Relaxed point defects in AgZn2BO4 (I-42m)

Each is one defect in a periodic cell, named by the atoms that it adds and removes. Nearby atoms may have rearranged, and its site needn't be the most stable one. Unless it was free, the lattice is the bulk crystal's, which may come from another functional.

One O vacancy (Ag8B8O31Zn16, charge +2), loosely relaxed in r2SCAN:
63
Lattice="-9.5119 0 0 0 -9.5119 0 -4.756 -4.756 7.3407" pbc="T T T"
B -7.141 -7.139 0
Ag -4.748 -4.749 0.035
B -2.359 -2.36 0.021
Ag -9.491 -9.49 0.058
O -6.282 -7.968 0.901
O -1.525 -7.983 0.889
O -7.97 -6.281 0.901
O -3.227 -6.293 0.853
O -6.294 -3.225 0.856
O -1.522 -3.209 0.91
O -7.984 -1.526 0.891
O -3.208 -1.522 0.909
Zn -6.85 -9.657 1.569
Zn -9.657 -6.849 1.567
Zn -2.383 -9.499 1.845
Zn -2.421 -4.735 1.819
Zn -9.501 -2.385 1.846
Zn -4.734 -2.422 1.819
Zn -4.729 -7.1 1.873
Zn -7.102 -4.729 1.873
O -5.583 -10.418 2.807
O -10.248 -10.249 2.791
O -3.921 -8.676 2.769
O -10.417 -5.585 2.803
O -5.626 -5.625 2.828
O -8.677 -3.921 2.769
O -3.915 -3.915 2.806
Ag -7.302 -7.3 3.461
B -9.51 -4.771 3.649
Ag -11.9 -11.901 3.707
B -4.771 -9.508 3.651
Ag -2.394 -7.148 3.68
B -4.768 -4.768 3.683
Ag -7.152 -2.397 3.681
B -9.728 -9.728 3.962
O -5.679 -8.626 4.457
O -8.625 -5.679 4.456
O -8.669 -10.354 4.593
O -3.924 -10.326 4.563
O -10.352 -8.669 4.595
O -3.907 -5.607 4.55
O -10.325 -3.923 4.562
O -5.607 -3.907 4.551
Zn -4.759 -11.902 5.477
Zn -4.801 -7.111 5.464
Zn -11.901 -4.759 5.476
Zn -7.112 -4.8 5.463
Zn -9.514 -11.965 5.602
Zn -11.964 -9.513 5.603
Zn -7.098 -9.483 5.568
Zn -9.482 -7.095 5.568
O -7.941 -12.752 6.437
O -12.754 -7.94 6.441
O -12.733 -12.733 6.472
O -11.042 -11.042 6.467
O -6.258 -11.034 6.484
O -7.968 -7.967 6.483
O -11.034 -6.257 6.484
O -6.271 -6.27 6.486
B -7.137 -11.894 7.327
Ag -4.766 -9.426 7.295
B -11.894 -7.135 7.328
Ag -9.429 -4.762 7.293

One O vacancy (Ag8B8O31Zn16, charge +1, atomic moments summing to 0.7 μB), loosely relaxed in r2SCAN:
63
Lattice="-9.5119 0 0 0 -9.5119 0 -4.756 -4.756 7.3407" pbc="T T T"
Ag -4.758 -4.758 0.032
Ag -0.027 -4.718 0.001
B -7.13 -2.363 0
B -2.355 -2.354 0.034
Ag -4.718 -0.026 0.002
Ag -9.467 -9.466 0.075
O -6.238 -7.953 0.797
O -7.954 -6.238 0.797
O -1.506 -7.965 0.902
O -3.227 -6.291 0.861
O -6.291 -3.226 0.862
O -1.516 -3.2 0.924
O -7.966 -1.505 0.902
O -3.201 -1.516 0.924
Zn -7.058 -9.484 1.744
Zn -9.485 -7.058 1.745
Zn -2.385 -4.756 1.831
Zn -4.755 -2.385 1.832
Zn -2.385 -9.48 1.851
Zn -4.765 -7.094 1.86
Zn -7.095 -4.765 1.859
Zn -9.481 -2.385 1.851
O -5.603 -10.356 2.768
O -10.272 -10.272 2.813
O -3.918 -8.643 2.784
O -10.355 -5.601 2.767
O -8.643 -3.917 2.783
O -3.941 -3.943 2.768
O -5.662 -5.661 2.868
Ag -7.473 -7.473 3.379
B -4.779 -9.49 3.645
B -9.489 -4.778 3.645
Ag -7.127 -11.873 3.66
Ag -11.873 -7.125 3.66
B -4.782 -4.781 3.677
Ag -2.404 -2.405 3.686
B -9.735 -9.736 3.971
O -3.929 -10.326 4.539
O -5.658 -8.604 4.476
O -8.604 -5.658 4.475
O -3.903 -5.604 4.545
O -10.327 -3.93 4.539
O -5.605 -3.903 4.545
O -8.681 -10.369 4.608
O -10.367 -8.68 4.607
Zn -4.768 -11.89 5.48
Zn -7.096 -9.473 5.548
Zn -9.473 -7.096 5.549
Zn -4.798 -7.106 5.469
Zn -11.89 -4.768 5.482
Zn -7.107 -4.798 5.469
Zn -9.49 -11.996 5.594
Zn -11.993 -9.489 5.594
O -12.719 -12.718 6.411
O -11.026 -11.026 6.385
O -7.93 -12.769 6.47
O -6.277 -11.034 6.457
O -7.96 -7.961 6.492
O -12.769 -7.93 6.471
O -11.034 -6.278 6.458
O -6.259 -6.259 6.509
B -11.87 -11.869 7.271
B -7.119 -11.885 7.34

One Ag vacancy (Ag7B8O32Zn16, charge -1), loosely relaxed in r2SCAN:
63
Lattice="-9.5119 0 0 0 -9.5119 0 -4.756 -4.756 7.3407" pbc="T T T"
B -7.14 -7.14 0.007
B -2.371 -2.373 0.007
O -1.505 -8.003 0.787
O -8.004 -1.507 0.786
O -6.266 -7.968 0.889
O -7.968 -6.266 0.888
O -3.218 -6.292 0.873
O -6.292 -3.218 0.873
O -1.541 -3.244 0.889
O -3.243 -1.543 0.889
Zn -7.202 -9.518 1.74
Zn -2.31 -9.504 1.741
Zn -9.518 -7.202 1.742
Zn -9.505 -2.309 1.742
Zn -4.738 -7.14 1.852
Zn -2.37 -4.773 1.852
Zn -7.14 -4.738 1.851
Zn -4.773 -2.37 1.853
O -10.363 -10.362 2.786
O -5.633 -10.33 2.777
O -8.662 -8.662 2.784
O -3.878 -8.691 2.776
O -10.33 -5.632 2.777
O -5.601 -5.601 2.791
O -8.692 -3.879 2.775
O -3.906 -3.907 2.792
Ag -11.886 -11.884 3.673
B -9.513 -9.513 3.653
B -4.758 -9.511 3.663
Ag -7.138 -7.136 3.667
Ag -2.383 -7.129 3.657
B -9.513 -4.756 3.663
B -4.756 -4.755 3.677
Ag -7.129 -2.382 3.657
O -8.663 -10.36 4.536
O -3.937 -10.386 4.549
O -10.36 -8.664 4.535
O -5.576 -8.633 4.548
O -8.635 -5.574 4.548
O -3.906 -5.604 4.544
O -10.388 -3.936 4.548
O -5.606 -3.905 4.544
Zn -9.529 -11.898 5.476
Zn -11.898 -9.529 5.477
Zn -7.125 -9.492 5.476
Zn -9.493 -7.125 5.475
Zn -4.747 -11.956 5.586
Zn -4.765 -7.065 5.587
Zn -7.066 -4.763 5.588
Zn -11.957 -4.745 5.587
O -8 -12.723 6.438
O -6.299 -11.023 6.436
O -12.724 -7.999 6.437
O -11.024 -6.297 6.434
O -12.758 -12.756 6.538
O -11.047 -11.047 6.452
O -7.975 -7.974 6.453
O -6.263 -6.263 6.54
B -7.127 -11.898 7.32
Ag -9.511 -9.511 7.331
Ag -4.757 -9.512 7.334
B -11.897 -7.127 7.319
Ag -9.513 -4.756 7.335

One Zn vacancy (Ag8B8O32Zn15, charge -2), loosely relaxed in r2SCAN:
63
Lattice="-9.5119 0 0 0 -9.5119 0 -4.756 -4.756 7.3407" pbc="T T T"
B -2.449 -7.167 -0.001
Ag -9.489 -9.245 0.265
Ag -9.543 -5.019 0.269
O -6.195 -7.996 0.842
O -3.315 -6.269 0.84
O -1.52 -3.25 0.803
O -7.993 -1.5 0.801
O -1.701 -8.014 0.878
O -7.811 -6.25 0.876
O -6.296 -3.196 0.88
O -3.215 -1.555 0.88
Zn -7.109 -9.505 1.809
Zn -2.404 -4.757 1.807
Zn -9.51 -2.378 1.751
Zn -4.756 -2.376 1.833
Zn -2.374 -9.536 1.858
Zn -4.755 -7.132 1.913
Zn -7.138 -4.728 1.854
O -10.374 -10.447 2.822
O -5.576 -10.346 2.786
O -8.627 -8.825 2.785
O -10.394 -5.431 2.785
O -3.933 -3.915 2.784
O -8.644 -3.815 2.823
O -3.88 -8.649 2.862
O -5.629 -5.612 2.859
Ag -11.62 -7.157 3.394
Ag -7.394 -7.108 3.398
Ag -7.076 -11.876 3.69
Ag -2.433 -11.899 3.693
B -9.477 -9.578 3.66
B -4.764 -9.49 3.704
B -4.749 -4.774 3.704
B -9.546 -4.685 3.662
O -5.636 -8.628 4.524
O -3.874 -5.636 4.522
O -8.644 -10.405 4.58
O -3.947 -10.358 4.593
O -10.343 -8.727 4.553
O -8.681 -5.537 4.553
O -10.379 -3.859 4.582
O -5.564 -3.907 4.593
Zn -9.512 -7.133 5.391
Zn -9.51 -11.888 5.5
Zn -11.914 -9.504 5.522
Zn -7.128 -9.484 5.485
Zn -4.756 -7.132 5.502
Zn -11.896 -4.78 5.486
Zn -7.111 -4.759 5.519
Zn -4.757 -11.889 5.615
O -8.033 -12.756 6.423
O -12.671 -12.721 6.45
O -6.352 -11.055 6.447
O -10.992 -11.021 6.42
O -7.983 -7.94 6.414
O -11.043 -6.325 6.41
O -12.773 -8.014 6.482
O -6.253 -6.25 6.48
B -11.821 -11.856 7.339
Ag -9.526 -9.454 7.315
B -11.912 -7.141 7.3
B -7.115 -7.124 7.301
Ag -9.501 -4.813 7.314

One Zn vacancy (Ag8B8O32Zn15, charge -1, atomic moments summing to 1 μB), loosely relaxed in r2SCAN:
63
Lattice="-9.5119 0 0 0 -9.5119 0 -4.756 -4.756 7.3407" pbc="T T T"
B -2.429 -7.162 0
B -7.086 -7.1 0.006
Ag -9.507 -9.273 0.303
Ag -9.517 -4.994 0.296
O -6.209 -7.992 0.838
O -3.302 -6.27 0.834
O -1.508 -3.261 0.801
O -8.005 -1.493 0.801
O -1.672 -8.008 0.89
O -7.838 -6.253 0.896
O -6.3 -3.196 0.878
O -3.211 -1.558 0.883
Zn -7.098 -9.515 1.804
Zn -2.411 -4.749 1.805
Zn -9.514 -2.379 1.766
Zn -4.756 -2.376 1.834
Zn -2.386 -9.541 1.859
Zn -4.756 -7.13 1.886
Zn -7.127 -4.722 1.86
O -10.372 -10.433 2.815
O -5.575 -10.344 2.783
O -8.638 -8.805 2.762
O -10.395 -5.458 2.772
O -3.935 -3.918 2.784
O -8.653 -3.832 2.815
O -3.88 -8.639 2.856
O -5.631 -5.622 2.859
Ag -11.658 -7.142 3.386
Ag -7.367 -7.129 3.386
Ag -7.083 -11.881 3.697
Ag -2.427 -11.9 3.713
B -9.483 -9.561 3.656
B -4.768 -9.484 3.699
B -4.746 -4.781 3.704
B -9.545 -4.708 3.657
O -10.345 -8.698 4.534
O -5.649 -8.614 4.508
O -8.673 -5.567 4.531
O -3.86 -5.647 4.512
O -8.643 -10.389 4.57
O -3.945 -10.343 4.589
O -10.372 -3.873 4.576
O -5.564 -3.918 4.593
Zn -9.512 -7.13 5.415
Zn -9.508 -11.886 5.498
Zn -11.904 -9.491 5.504
Zn -7.121 -9.492 5.493
Zn -4.757 -7.131 5.504
Zn -11.899 -4.77 5.496
Zn -7.119 -4.767 5.507
Zn -4.754 -11.888 5.586
O -8.01 -12.748 6.421
O -11.012 -11.027 6.42
O -7.975 -7.945 6.416
O -11.052 -6.321 6.413
O -12.702 -12.724 6.473
O -6.319 -11.049 6.467
O -12.781 -8.023 6.494
O -6.245 -6.241 6.495
Ag -9.53 -9.462 7.32
B -11.916 -7.139 7.303
B -7.111 -7.127 7.306
Ag -9.496 -4.804 7.317

One B vacancy (Ag8B7O32Zn16, charge -3), loosely relaxed in r2SCAN:
63
Lattice="-9.5119 0 0 0 -9.5119 0 -4.756 -4.756 7.3407" pbc="T T T"
Ag -4.759 -9.5 0.002
B -2.376 -7.135 0.024
Ag -0.004 -4.753 0.001
B -7.145 -2.366 0.037
Ag -9.513 -9.514 0.192
O -6.242 -7.956 0.822
O -7.947 -6.233 0.805
O -1.562 -3.272 0.815
O -3.281 -1.568 0.8
O -1.57 -7.938 0.947
O -3.261 -6.252 0.854
O -6.257 -3.254 0.861
O -7.945 -1.562 0.964
Zn -4.76 -7.124 1.815
Zn -7.125 -4.759 1.816
Zn -2.386 -4.755 1.814
Zn -4.755 -2.387 1.817
Zn -7.159 -9.502 1.907
Zn -2.388 -9.519 1.857
Zn -9.503 -7.127 1.863
Zn -9.52 -2.359 1.896
O -10.535 -10.5 2.611
O -8.508 -8.471 2.637
O -5.576 -10.356 2.771
O -3.93 -8.653 2.78
O -10.375 -5.584 2.784
O -5.593 -5.595 2.796
O -8.673 -3.937 2.764
O -3.912 -3.917 2.796
Ag -7.121 -7.115 3.642
Ag -2.386 -2.38 3.614
B -4.758 -9.511 3.668
Ag -11.862 -7.169 3.715
B -9.52 -4.754 3.666
B -4.742 -4.767 3.676
Ag -7.064 -2.456 3.697
O -3.891 -5.617 4.532
O -8.461 -10.571 4.62
O -3.93 -10.364 4.557
O -5.578 -8.663 4.563
O -8.666 -5.571 4.562
O -10.369 -3.927 4.555
O -5.57 -3.937 4.575
O -10.498 -8.529 4.768
Zn -9.501 -11.86 5.428
Zn -7.165 -9.525 5.43
Zn -4.757 -11.888 5.531
Zn -11.898 -9.507 5.476
Zn -9.525 -7.121 5.468
Zn -4.754 -7.127 5.52
Zn -11.896 -4.757 5.522
Zn -7.134 -4.753 5.529
O -11.07 -11.088 6.381
O -7.942 -7.952 6.373
O -12.767 -12.768 6.481
O -7.958 -12.774 6.517
O -6.246 -11.059 6.518
O -12.787 -7.945 6.529
O -6.258 -6.257 6.475
O -11.073 -6.232 6.531
Ag -9.511 -9.509 7.147
B -11.879 -11.889 7.308
B -7.141 -7.149 7.301

One B vacancy (Ag8B7O32Zn16, charge -2, atomic moments summing to 0.9 μB), loosely relaxed in r2SCAN:
63
Lattice="-9.5119 0 0 0 -9.5119 0 -4.756 -4.756 7.3407" pbc="T T T"
Ag -4.763 -9.497 -0.001
B -2.384 -7.126 0.006
Ag -0.018 -4.755 0.009
B -7.146 -2.368 0.036
Ag -9.509 -9.515 0.164
O -6.25 -7.956 0.836
O -3.259 -6.251 0.849
O -7.955 -6.235 0.809
O -1.551 -3.258 0.838
O -3.272 -1.556 0.812
O -1.566 -7.94 0.915
O -6.263 -3.247 0.872
O -7.953 -1.557 0.957
Zn -2.382 -9.507 1.841
Zn -9.512 -7.125 1.845
Zn -4.755 -7.12 1.811
Zn -7.124 -4.759 1.81
Zn -2.388 -4.758 1.814
Zn -4.755 -2.382 1.81
Zn -7.157 -9.502 1.891
Zn -9.512 -2.353 1.9
O -10.546 -10.509 2.661
O -8.526 -8.486 2.652
O -5.584 -10.357 2.778
O -3.92 -8.649 2.784
O -10.377 -5.592 2.789
O -5.603 -5.603 2.804
O -8.666 -3.931 2.775
O -3.914 -3.913 2.795
Ag -7.139 -7.131 3.632
Ag -2.392 -2.385 3.64
B -4.756 -9.507 3.665
Ag -11.838 -7.193 3.726
B -9.52 -4.757 3.665
B -4.742 -4.772 3.674
Ag -7.058 -2.454 3.696
O -3.922 -10.361 4.549
O -5.591 -8.654 4.543
O -8.659 -5.587 4.549
O -3.883 -5.624 4.521
O -10.367 -3.919 4.546
O -8.451 -10.576 4.573
O -5.571 -3.936 4.571
O -10.472 -8.553 4.777
Zn -9.505 -11.86 5.442
Zn -7.166 -9.512 5.437
Zn -4.751 -11.887 5.532
Zn -11.901 -9.505 5.495
Zn -9.52 -7.121 5.488
Zn -4.755 -7.126 5.516
Zn -11.895 -4.758 5.519
Zn -7.134 -4.759 5.53
O -11.062 -11.086 6.391
O -7.936 -7.954 6.391
O -12.759 -12.763 6.475
O -7.964 -12.765 6.494
O -6.259 -11.052 6.488
O -12.791 -7.948 6.53
O -6.258 -6.259 6.473
O -11.076 -6.237 6.523
Ag -9.519 -9.501 7.181
B -11.88 -11.889 7.313
B -7.133 -7.142 7.314

One interstitial O atom (Ag8B8O33Zn16, charge -2), loosely relaxed in r2SCAN:
65
Lattice="-9.5119 0 0 0 -9.5119 0 -4.756 -4.756 7.3407" pbc="T T T"
B -7.136 -2.343 0.025
Ag -9.425 -4.682 0.099
O -6.304 -8.146 0.745
O -1.427 -8.075 0.8
O -8.024 -6.385 0.798
O -3.035 -6.414 0.943
O -1.576 -3.259 0.884
O -6.342 -3.106 0.94
O -3.242 -1.565 0.877
O -8.043 -1.517 0.864
O -5.491 -5.628 1.249
Zn -4.723 -7.219 1.682
Zn -7.105 -9.577 1.804
Zn -2.35 -9.525 1.803
Zn -9.52 -7.135 1.812
Zn -7.024 -4.803 1.886
Zn -2.507 -4.789 1.859
Zn -9.534 -2.394 1.85
Zn -4.771 -2.443 1.867
O -3.901 -8.651 2.727
O -8.657 -3.93 2.748
O -10.372 -10.38 2.802
O -5.574 -10.367 2.822
O -8.66 -8.696 2.755
O -10.381 -5.6 2.774
O -4.012 -3.966 2.884
Ag -7.102 -7.238 3.414
B -9.502 -9.525 3.646
B -9.512 -4.764 3.649
Ag -2.43 -2.431 3.644
B -4.713 -9.491 3.654
Ag -2.436 -7.105 3.652
O -6.053 -5.379 3.665
Ag -7.08 -2.476 3.712
B -4.828 -4.64 3.963
O -8.627 -10.363 4.502
O -3.784 -10.254 4.501
O -10.34 -8.647 4.502
O -8.705 -5.612 4.533
O -10.327 -3.871 4.505
O -5.554 -8.663 4.55
O -3.889 -5.563 4.67
O -5.404 -3.601 4.823
Zn -7.046 -4.787 5.366
Zn -7.085 -9.54 5.459
Zn -9.538 -7.102 5.453
Zn -4.767 -7.119 5.499
Zn -11.824 -4.733 5.495
Zn -9.469 -11.858 5.551
Zn -4.575 -11.635 5.641
Zn -11.781 -9.482 5.594
O -11.109 -11.153 6.286
O -7.92 -7.923 6.334
O -12.738 -12.801 6.422
O -7.888 -12.713 6.392
O -6.212 -10.964 6.508
O -12.709 -7.959 6.451
O -11.029 -6.256 6.476
O -6.269 -6.284 6.498
Ag -9.24 -9.297 7.247
B -11.887 -11.967 7.267
B -7.027 -11.908 7.332
B -7.119 -7.128 7.326
Ag -14.216 -4.774 7.291
Ag -9.388 -4.751 7.263

One interstitial O atom (Ag8B8O33Zn16, charge -1, atomic moments summing to 0.9 μB), loosely relaxed in r2SCAN:
65
Lattice="-9.5119 0 0 0 -9.5119 0 -4.756 -4.756 7.3407" pbc="T T T"
Ag -9.449 -4.684 0.075
O -6.295 -8.129 0.773
O -1.465 -8.03 0.81
O -8.012 -6.363 0.821
O -3.112 -6.353 0.872
O -1.585 -3.263 0.886
O -6.294 -3.171 0.867
O -3.253 -1.571 0.872
O -8.01 -1.535 0.85
O -5.49 -5.655 1.463
Zn -4.693 -7.311 1.685
Zn -7.115 -9.581 1.81
Zn -2.336 -9.541 1.775
Zn -9.522 -7.135 1.815
Zn -9.526 -2.39 1.815
Zn -7.125 -4.771 1.863
Zn -2.482 -4.786 1.887
Zn -4.787 -2.421 1.868
O -3.865 -8.682 2.743
O -10.357 -10.376 2.783
O -5.578 -10.366 2.825
O -8.659 -8.69 2.753
O -10.377 -5.597 2.775
O -8.671 -3.899 2.761
O -4.007 -3.938 2.887
Ag -7.103 -7.244 3.446
B -9.499 -9.525 3.644
O -6.038 -5.337 3.573
Ag -2.4 -2.409 3.639
B -4.703 -9.505 3.663
Ag -2.417 -7.112 3.661
B -9.517 -4.754 3.651
Ag -7.064 -2.474 3.726
B -4.81 -4.628 3.951
O -8.631 -10.364 4.506
O -3.796 -10.289 4.516
O -10.336 -8.657 4.51
O -5.539 -8.657 4.541
O -8.687 -5.599 4.52
O -10.349 -3.883 4.513
O -3.891 -5.572 4.641
O -5.407 -3.655 4.872
Zn -7.089 -9.51 5.431
Zn -9.515 -7.103 5.43
Zn -7.055 -4.785 5.375
Zn -9.477 -11.884 5.495
Zn -4.76 -7.118 5.511
Zn -11.838 -4.74 5.511
Zn -11.801 -9.494 5.557
Zn -4.604 -11.651 5.657
O -12.681 -12.734 6.401
O -7.905 -12.712 6.386
O -11.003 -11.068 6.423
O -12.708 -7.971 6.437
O -7.953 -7.952 6.366
O -11.022 -6.271 6.449
O -6.239 -10.954 6.484
O -6.278 -6.29 6.491
Ag -9.401 -4.766 7.246
B -11.858 -11.934 7.302
B -7.056 -11.886 7.305
Ag -9.31 -9.386 7.263
B -11.874 -7.118 7.332
B -7.134 -7.139 7.326
Ag -14.201 -4.744 7.295

One interstitial Ag atom (Ag9B8O32Zn16, charge +1), loosely relaxed in r2SCAN:
65
Lattice="-9.5119 0 0 0 -9.5119 0 -4.756 -4.756 7.3407" pbc="T T T"
Ag -3.261 -4.752 0.003
Ag -9.444 -0.002 0.001
B -7.153 -2.31 0.07
O -1.453 -8.087 0.848
O -6.294 -7.988 0.835
O -7.998 -6.319 0.783
O -3.161 -6.52 0.947
O -1.467 -3.108 0.886
O -7.984 -1.454 0.912
O -3.182 -1.449 0.903
O -6.319 -3.071 1.046
Zn -7.132 -9.457 1.841
Zn -9.483 -7.18 1.784
Zn -4.779 -7.168 1.815
Zn -4.688 -2.312 1.843
Zn -2.336 -9.493 1.88
Zn -9.469 -2.31 1.86
Zn -7.241 -4.887 1.979
Zn -2.167 -4.498 2.2
O -5.582 -5.612 2.75
O -10.34 -10.337 2.835
O -5.616 -10.311 2.805
O -3.878 -8.662 2.793
O -8.637 -8.639 2.843
O -10.287 -5.651 2.786
O -8.678 -3.901 2.799
O -3.885 -3.878 2.794
B -4.729 -9.488 3.645
Ag -2.345 -7.132 3.619
B -4.735 -4.773 3.636
Ag -7.083 -2.438 3.586
Ag -11.848 -11.827 3.744
B -9.492 -9.499 3.695
Ag -7.105 -7.129 3.714
B -9.483 -4.782 3.686
O -8.643 -10.39 4.537
O -3.928 -10.368 4.534
O -5.537 -8.617 4.54
O -8.637 -5.603 4.543
O -3.879 -5.628 4.489
O -10.377 -3.956 4.52
O -5.583 -3.934 4.496
O -10.334 -8.654 4.582
Zn -6.925 -9.766 5.142
Zn -11.999 -9.38 5.341
Zn -9.446 -11.959 5.485
Zn -4.715 -11.962 5.472
Zn -9.528 -7.1 5.521
Zn -4.734 -7.089 5.542
Zn -11.888 -4.81 5.491
Zn -7.093 -4.768 5.453
O -11.079 -11.204 6.281
O -12.744 -12.819 6.415
O -7.945 -12.816 6.429
O -6.222 -11.159 6.448
O -7.908 -7.748 6.381
O -12.755 -7.947 6.543
O -11.049 -6.28 6.494
O -6.208 -6.173 6.485
B -11.912 -11.965 7.26
B -7.079 -12.04 7.336
Ag -10.491 -9.51 7.334
Ag -4.827 -9.512 7.337
B -7.075 -6.984 7.336
Ag -9.505 -4.754 7.336

One interstitial Zn atom (Ag8B8O32Zn17, charge +2), loosely relaxed in r2SCAN:
65
Lattice="-9.5119 0 0 0 -9.5119 0 -4.756 -4.756 7.3407" pbc="T T T"
Ag -9.497 -4.756 0.023
Ag -0.056 -0.05 0.017
B -2.34 -2.35 0.098
Zn -3.591 -4.587 0.749
O -6.288 -8.073 0.842
O -3.324 -6.41 0.833
O -7.917 -6.328 0.777
O -1.534 -7.991 0.878
O -6.252 -3.138 0.899
O -7.95 -1.473 0.877
O -3.193 -1.512 0.948
O -1.457 -3.179 0.978
Zn -9.439 -7.2 1.717
Zn -4.812 -7.239 1.82
Zn -7.148 -9.49 1.857
Zn -2.357 -9.488 1.852
Zn -7.142 -4.818 1.862
Zn -9.382 -2.332 1.883
Zn -4.771 -2.25 1.888
Zn -1.921 -4.229 2.57
O -10.137 -5.663 2.737
O -5.563 -5.616 2.721
O -3.861 -3.92 2.657
O -10.323 -10.355 2.808
O -5.643 -10.315 2.829
O -8.639 -8.654 2.809
O -3.877 -8.674 2.897
O -8.548 -3.909 2.851
Ag -2.366 -6.936 3.402
Ag -7.15 -7.097 3.647
B -4.744 -4.778 3.604
Ag -7.133 -11.825 3.722
B -9.502 -9.479 3.675
B -4.833 -9.487 3.711
B -9.372 -4.828 3.682
Ag -11.872 -11.604 3.938
O -10.4 -3.977 4.403
O -5.561 -3.896 4.449
O -10.377 -8.568 4.478
O -3.89 -5.602 4.474
O -8.696 -10.299 4.614
O -4.047 -10.332 4.647
O -5.656 -8.594 4.55
O -8.606 -5.61 4.633
Zn -12.154 -9.061 5.041
Zn -9.401 -11.988 5.436
Zn -7.111 -9.521 5.476
Zn -9.468 -7.153 5.537
Zn -4.784 -7.068 5.49
Zn -11.895 -4.804 5.522
Zn -7.019 -4.768 5.482
Zn -4.794 -11.935 5.573
O -11.018 -11.35 6.279
O -7.917 -12.805 6.404
O -11.015 -6.279 6.44
O -12.8 -12.86 6.465
O -6.309 -11.032 6.493
O -12.777 -7.896 6.482
O -6.318 -6.331 6.478
O -8.002 -8.074 6.674
Ag -10.508 -9.503 6.982
B -11.883 -12.02 7.268
B -7.144 -11.932 7.322
B -11.886 -7.055 7.339
Ag -9.462 -4.762 7.314

One interstitial B atom (Ag8B9O32Zn16, charge +3), loosely relaxed in r2SCAN:
65
Lattice="-9.5119 0 0 0 -9.5119 0 -4.756 -4.756 7.3407" pbc="T T T"
Ag -9.524 -9.499 0.023
O -6.292 -8.061 0.788
O -1.452 -3.213 0.804
O -7.973 -1.534 0.801
O -1.605 -7.892 0.931
O -7.95 -6.32 0.903
O -6.289 -3.217 0.867
O -3.186 -1.551 0.896
O -3.629 -5.881 1.411
Zn -4.64 -7.588 1.537
Zn -1.952 -4.805 1.653
Zn -7.267 -4.696 1.742
Zn -7.163 -9.547 1.8
Zn -9.464 -2.347 1.802
Zn -4.802 -2.25 1.751
Zn -2.317 -9.566 1.87
Zn -9.45 -7.186 1.873
B -4.444 -5.076 2.131
O -10.325 -10.391 2.785
O -5.604 -10.316 2.767
O -8.631 -8.692 2.787
O -3.818 -8.697 2.826
O -5.608 -5.459 2.815
O -8.71 -3.909 2.775
O -4.032 -3.908 2.795
O -10.323 -5.701 2.856
Ag -7.035 -7.183 3.606
Ag -11.829 -2.467 3.624
Ag -7.167 -2.345 3.601
B -9.494 -9.53 3.654
B -4.729 -9.538 3.662
B -9.484 -4.783 3.683
Ag -2.458 -7.074 3.779
B -4.886 -4.65 3.99
O -8.649 -10.368 4.549
O -3.869 -10.423 4.48
O -10.351 -8.672 4.494
O -8.589 -5.626 4.501
O -5.551 -8.693 4.563
O -10.332 -3.958 4.58
O -4.023 -5.497 4.701
O -5.72 -3.791 4.694
Zn -9.539 -11.871 5.43
Zn -11.882 -9.526 5.402
Zn -7.141 -9.479 5.43
Zn -9.484 -7.148 5.387
Zn -4.701 -11.798 5.533
Zn -4.774 -7.165 5.555
Zn -7.219 -4.794 5.564
Zn -11.874 -4.739 5.564
O -11.042 -11.053 6.445
O -12.718 -8.011 6.417
O -7.965 -7.983 6.45
O -11.038 -6.334 6.381
O -12.767 -12.724 6.457
O -6.326 -11.007 6.523
O -6.292 -6.261 6.456
O -8.042 -12.684 6.572
B -6.931 -12.083 7.15
Ag -9.631 -9.392 7.07
Ag -9.498 -4.926 7.233
B -11.89 -11.901 7.314
Ag -14.153 -9.551 7.253
B -11.889 -7.147 7.284
B -7.121 -7.135 7.317

O in place of one Ag atom (Ag7B8O33Zn16, charge -1), loosely relaxed in r2SCAN:
64
Lattice="-9.5119 0 0 0 -9.5119 0 -4.756 -4.756 7.3407" pbc="T T T"
B -2.493 -7.132 0.046
Ag -9.503 -4.813 0.03
Ag -4.757 -4.694 0.009
B -2.394 -2.379 0.008
Ag -4.768 -0.025 0.002
B -6.969 -7.092 0.069
O -7.988 -1.523 0.792
O -1.707 -7.974 0.928
O -7.864 -6.267 0.86
O -3.359 -6.274 0.893
O -1.569 -3.268 0.875
O -6.286 -3.221 0.911
O -3.271 -1.566 0.904
O -6.206 -7.982 0.955
Zn -9.476 -7.335 1.555
Zn -9.522 -2.328 1.698
Zn -2.358 -9.56 1.79
Zn -7.195 -9.542 1.76
Zn -2.384 -4.799 1.847
Zn -7.11 -4.755 1.884
Zn -4.771 -2.388 1.901
Zn -4.712 -7.195 1.981
O -10.303 -5.669 2.696
O -8.691 -3.9 2.722
O -10.359 -10.394 2.77
O -5.632 -10.348 2.831
O -8.664 -8.679 2.792
O -5.604 -5.639 2.82
O -3.907 -3.931 2.828
O -3.862 -8.736 2.912
B -9.523 -9.536 3.64
Ag -11.845 -7.105 3.624
B -9.507 -4.79 3.588
Ag -7.187 -2.384 3.618
Ag -2.407 -11.856 3.681
Ag -7.148 -7.168 3.68
B -4.78 -4.777 3.69
B -4.778 -9.542 3.752
O -8.67 -10.377 4.521
O -10.385 -8.706 4.528
O -8.649 -5.588 4.514
O -10.402 -3.962 4.46
O -5.684 -3.926 4.49
O -5.596 -8.66 4.621
O -3.937 -5.62 4.579
O -3.991 -10.45 4.656
Zn -9.507 -11.952 5.405
Zn -9.511 -7.145 5.422
Zn -11.894 -9.574 5.51
Zn -7.183 -9.492 5.501
Zn -11.874 -4.871 5.457
Zn -4.989 -11.94 5.55
Zn -4.763 -7.085 5.642
Zn -7.097 -4.784 5.592
O -8.036 -12.743 6.444
O -7.999 -7.947 6.435
O -11.005 -6.335 6.447
O -12.497 -12.767 6.466
O -10.924 -11.07 6.468
O -6.415 -10.986 6.534
O -12.715 -8.032 6.464
O -6.277 -6.259 6.565
O -13.837 -13.08 7.054
B -11.887 -7.154 7.338
